Relaxed structures: P42/mnm MgF2(110) on P42/nmc HfO2(100)

3 cells of MgF2(110) on 3 of HfO2(100), with [1-10] along [011]; the film is strained by −2.3% and −4.3% in the plane and +1.3% along its normal. The learned potential PET-MAD placed the film on the substrate, for up to three pairs of terminations. DFT then relaxed up to 6 Å on each side of the interface, with the rest of the substrate held and the rest of the film rigid, and the same atoms of each slab alone.

The strained slab of P42/mnm MgF2(110) alone (72 F and 36 Mg atoms), relaxed in r2SCAN+rVV10:
108
Lattice="3.5642 5.1523 0 -7.1284 5.1523 0 0 0 33.6" pbc="T T F"
F -0.772 1.082 7.207
F -3.149 2.797 7.207
F -5.525 4.516 7.207
F 0.385 5.301 8.213
F -1.992 7.019 8.213
F -4.368 8.736 8.214
Mg -2.08 1.772 8.363
Mg -4.456 3.49 8.363
Mg -6.833 5.207 8.363
F -0.999 3.357 8.696
Mg 0.898 3.493 8.667
F -3.374 5.074 8.696
Mg -1.477 5.212 8.667
F -5.75 6.791 8.697
Mg -3.853 6.929 8.667
F -0.982 0.784 9.797
F -3.358 2.502 9.797
F -5.735 4.219 9.797
F 0.978 3.599 10.574
F -1.398 5.316 10.574
F -3.774 7.034 10.574
Mg -0.87 0.929 11.785
Mg -3.246 2.647 11.785
F -1.326 2.817 11.756
Mg -5.622 4.364 11.785
F -3.702 4.535 11.756
F -6.078 6.252 11.756
Mg -0.264 4.383 11.89
F 0.795 5.942 11.915
Mg -2.64 6.1 11.89
F -1.582 7.66 11.915
Mg -5.016 7.818 11.889
F -3.958 9.377 11.915
F 0.911 3.505 13.167
F -1.466 5.223 13.167
F -3.842 6.94 13.167
F -0.872 0.93 13.834
F -3.248 2.647 13.834
F -5.624 4.365 13.834
Mg -2.059 1.789 15.143
F -0.999 3.354 15.144
Mg -4.435 3.506 15.143
Mg 0.911 3.507 15.143
F -3.375 5.071 15.144
Mg -6.811 5.224 15.143
Mg -1.465 5.224 15.143
F 0.445 5.376 15.142
F -5.752 6.789 15.144
Mg -3.841 6.941 15.143
F -1.931 7.094 15.142
F -4.308 8.811 15.142
F -0.871 0.929 16.452
F -3.248 2.647 16.452
F -5.624 4.364 16.452
F 0.91 3.506 17.119
F -1.466 5.224 17.119
F -3.842 6.941 17.119
Mg -0.871 0.93 18.428
Mg -3.247 2.648 18.428
F -1.337 2.8 18.427
Mg -5.623 4.365 18.428
Mg -0.277 4.365 18.428
F -3.713 4.518 18.427
F 0.783 5.93 18.429
Mg -2.653 6.083 18.428
F -6.09 6.235 18.427
F -1.593 7.647 18.429
Mg -5.029 7.8 18.428
F -3.969 9.365 18.429
F 0.911 3.505 19.738
F -1.466 5.223 19.738
F -3.842 6.94 19.738
F -0.872 0.93 20.404
F -3.248 2.647 20.404
F -5.624 4.365 20.404
Mg -2.058 1.79 21.674
F -1 3.35 21.73
Mg -4.434 3.507 21.674
F -3.376 5.068 21.73
Mg -6.811 5.225 21.674
F 0.447 5.381 21.741
F -5.752 6.785 21.73
F -1.929 7.098 21.741
F -4.306 8.816 21.741
Mg 0.911 3.506 21.779
Mg -1.465 5.223 21.779
Mg -3.842 6.941 21.779
F -0.866 0.937 22.997
F -3.242 2.654 22.997
F -5.618 4.372 22.997
F 0.902 3.494 23.768
F -1.474 5.212 23.768
F -3.851 6.929 23.768
Mg -0.871 0.928 24.894
Mg -3.247 2.645 24.894
Mg -5.623 4.363 24.894
F 0.809 5.961 25.119
F -1.568 7.678 25.119
F -3.944 9.396 25.119
F -1.365 2.761 25.166
Mg -0.279 4.363 25.205
F -3.741 4.479 25.166
Mg -2.655 6.081 25.205
F -6.117 6.196 25.166
Mg -5.031 7.798 25.205
F 0.921 3.52 26.388
F -1.455 5.237 26.388
F -3.831 6.955 26.388
